Relaxed surfaces of TlGaTe2 (I4/mcm)

Miller indices refer to the conventional cell with roughly a = 8.4 Å, c = 6.8 Å. A slab's termination, or an adsorbate's site, needn't be the most stable one. Unless it was free, the lattice is the bulk crystal's, which may come from another functional.

A (110) slab (6 Ga, 12 Te and 6 Tl atoms), relaxed in r2SCAN+rVV10:
24
Lattice="6.8367 0 0 3.4183 5.9859 0 0 0 32.3577" pbc="T T F"
Tl 1.709 0 7.576
Te 6.837 2.993 8.162
Te 3.4 0.979 10.192
Ga 5.146 2.972 10.176
Ga 8.528 3.014 10.176
Te 3.437 5.006 10.192
Te 6.837 2.993 12.218
Tl 1.709 0 13.175
Tl 5.128 0 13.198
Te 3.418 2.993 14.154
Te 6.834 0.968 16.179
Ga 1.709 2.991 16.179
Ga 5.127 2.995 16.179
Te 6.839 5.018 16.179
Te 3.418 2.993 18.204
Tl 1.709 0 19.183
Tl 5.128 0 19.16
Te 6.837 2.993 20.14
Te 3.4 0.979 22.166
Ga 5.146 2.972 22.182
Ga 8.528 3.014 22.182
Te 3.437 5.006 22.166
Te 6.837 2.993 24.196
Tl 1.709 0 24.782

A (110) slab (6 Ga, 12 Te and 6 Tl atoms), relaxed in r2SCAN+rVV10 with the first 11 atoms held:
24
Lattice="6.8367 0 0 3.4183 5.9859 0 0 0 31.3894" pbc="T T F"
Te 6.837 2.993 12.218
Tl 1.709 0 13.186
Tl 5.128 0 13.186
Te 3.418 2.993 14.154
Te 6.837 0.968 16.179
Ga 1.709 2.993 16.179
Ga 5.128 2.993 16.179
Te 6.837 5.018 16.179
Te 3.418 2.993 18.204
Tl 1.709 0 19.172
Tl 5.128 0 19.172
Tl 1.709 0 7.467
Tl 5.128 0 7.467
Te 6.837 2.993 8.062
Te 3.418 0.952 10.103
Te 3.418 5.034 10.103
Ga 5.16 2.993 10.18
Ga 8.513 2.993 10.18
Te 6.837 2.993 19.917
Te 3.418 0.974 22.037
Ga 5.133 2.993 21.997
Ga 8.54 2.993 21.997
Te 3.418 5.012 22.037
Te 6.837 2.993 23.945

A (100) slab (6 Ga, 12 Te and 6 Tl atoms), relaxed in r2SCAN+rVV10:
24
Lattice="6.8367 0 0 0 8.4653 0 0 0 25.7287" pbc="T T F"
Te 0 2.817 7.205
Te 3.418 5.648 7.205
Ga 1.709 4.233 8.595
Ga 5.128 4.233 8.595
Tl 1.709 0 8.769
Tl 5.128 0 8.769
Te 3.418 2.798 10.08
Te 0 5.667 10.08
Te 0 1.426 11.422
Te 3.418 7.039 11.422
Ga 1.709 0 12.864
Ga 5.128 0 12.864
Tl 1.709 4.233 12.864
Tl 5.128 4.233 12.864
Te 3.418 1.426 14.307
Te 0 7.039 14.307
Te 0 2.798 15.649
Te 3.418 5.667 15.649
Tl 1.709 0 16.96
Tl 5.128 0 16.96
Ga 1.709 4.233 17.133
Ga 5.128 4.233 17.133
Te 3.418 2.817 18.524
Te 0 5.648 18.524

A (321) slab (10 Ga, 20 Te and 10 Tl atoms), relaxed in r2SCAN+rVV10:
40
Lattice="6.8932 0 0 -1.5826 16.0037 0 0 0 24.8172" pbc="T T F"
Te 2.494 3.281 7.143
Tl 4.36 5.875 7.624
Te 0.899 14.876 7.552
Ga 3.368 14.408 8.07
Te 6.018 0.737 8.254
Ga 3.413 1.194 8.45
Te 4.462 12.213 8.544
Tl 2.948 9.053 8.73
Te -0.726 8.776 9.473
Ga 1.751 3.86 9.571
Tl 1.188 11.934 9.63
Te 6.046 4.333 9.858
Tl -0.819 14.572 10.522
Te 2.692 6.154 10.578
Ga 0.088 6.618 10.779
Te 2.598 1.759 10.922
Te 2.67 14.269 11.617
Tl 6.088 1.395 11.723
Ga 5.289 9.375 11.904
Te 2.666 9.79 12.015
Te -0.745 11.719 12.802
Ga 3.525 12.134 12.913
Tl 4.308 4.111 13.094
Te 6.143 7.241 13.201
Te 0.905 3.747 13.895
Ga 1.832 14.891 14.038
Te -0.771 15.356 14.239
Tl 2.739 6.937 14.295
Te 4.35 1.172 14.959
Ga 1.752 1.646 15.247
Tl 0.733 9.575 15.188
Te 2.646 12.733 15.345
Tl -1.028 12.457 16.087
Te 4.352 9.297 16.273
Ga 0.09 4.312 16.367
Te 4.378 4.769 16.564
Ga 5.445 7.102 16.747
Tl 4.453 15.635 17.193
Te 1.021 6.634 17.265
Te 1.008 2.225 17.675

A (301) slab (8 Ga, 16 Te and 8 Tl atoms), relaxed in r2SCAN+rVV10:
32
Lattice="8.4653 0 0 4.2327 11.0942 0 0 0 24.8718" pbc="T T F"
Te 5.611 0.574 7.244
Tl 3.971 8.977 7.97
Te 2.797 3.762 8.426
Te 9.752 7.293 8.391
Ga 8.899 9.628 8.463
Tl 8.279 1.409 9.248
Ga 4.138 1.653 9.172
Te 5.684 6.841 9.794
Te 6.983 10.58 9.904
Ga 4.194 4.744 10.407
Tl 8.633 4.673 10.441
Te 11.281 10.024 11.126
Te 5.617 2.628 11.153
Ga 4.268 7.866 11.747
Tl 8.531 7.855 11.741
Te 1.42 2.095 12.419
Te 2.813 5.769 12.453
Tl 4.167 0.01 13.13
Ga 8.43 -0.001 13.125
Te 7.081 5.237 13.719
Te 5.649 8.935 13.746
Tl 4.065 3.191 14.431
Ga 8.504 3.121 14.464
Te 9.948 8.379 14.968
Te 7.014 1.023 15.077
Tl 4.419 6.456 15.624
Ga 8.56 6.212 15.7
Te 9.901 4.102 16.446
Ga 8.032 9.331 16.408
Te 2.946 0.572 16.481
Tl 4.494 9.981 16.902
Te 7.087 7.29 17.628
